Relaxed structures: P4/mmm MnPt(110) on P63mc CdS(10-10)

4 cells of MnPt(110) on 2 of CdS(10-10), with [1-12] along [1-21-3]; the film is strained by +0.9% and −4.7% in the plane and +2.1% along its normal. The learned potential PET-MAD placed the film on the substrate, for up to three pairs of terminations. DFT then relaxed up to 6 Å on each side of the interface, with the rest of the substrate held and the rest of the film rigid, and the same atoms of each slab alone.

The strained slab of P4/mmm MnPt(110) alone (24 Mn and 24 Pt atoms), relaxed in r2SCAN+rVV10:
48
Lattice="4.1492 6.7608 0 -4.1492 6.7608 0 0 0 24" pbc="T T F"
Mn 0.498 2.896 6.801
Mn -1.577 6.276 6.801
Mn 1.535 7.966 6.801
Mn -0.539 11.347 6.801
Pt -0.023 0.36 7.003
Pt -2.098 3.741 7.003
Pt 1.014 5.431 7.003
Pt -1.061 8.811 7.003
Pt -1.06 2.051 8.944
Pt 2.052 3.741 8.944
Mn -0.541 4.586 8.932
Pt -3.135 5.432 8.944
Mn 2.571 6.277 8.932
Pt -0.023 7.122 8.944
Mn -2.616 7.967 8.932
Mn 0.496 9.657 8.932
Pt -0.022 0.361 10.985
Mn 0.496 2.896 10.97
Pt -2.097 3.741 10.985
Pt 1.015 5.431 10.985
Mn -1.578 6.276 10.97
Mn 1.534 7.966 10.97
Pt -1.059 8.812 10.985
Mn -0.541 11.347 10.97
Pt -1.059 2.051 13.02
Pt 2.053 3.741 13.02
Mn -0.54 4.586 13.02
Pt -3.134 5.431 13.02
Mn 2.572 6.276 13.02
Pt -0.022 7.121 13.02
Mn -2.615 7.966 13.02
Mn 0.497 9.656 13.02
Pt -0.022 0.36 15.059
Mn 0.497 2.896 15.059
Pt -2.096 3.741 15.059
Pt 1.016 5.431 15.059
Mn -1.578 6.276 15.059
Mn 1.534 7.966 15.059
Pt -1.059 8.811 15.059
Mn -0.54 11.347 15.059
Pt -1.059 2.051 17.098
Pt 2.053 3.741 17.098
Mn -0.54 4.586 17.098
Pt -3.134 5.431 17.098
Mn 2.572 6.276 17.098
Pt -0.022 7.121 17.098
Mn -2.615 7.966 17.098
Mn 0.497 9.656 17.098
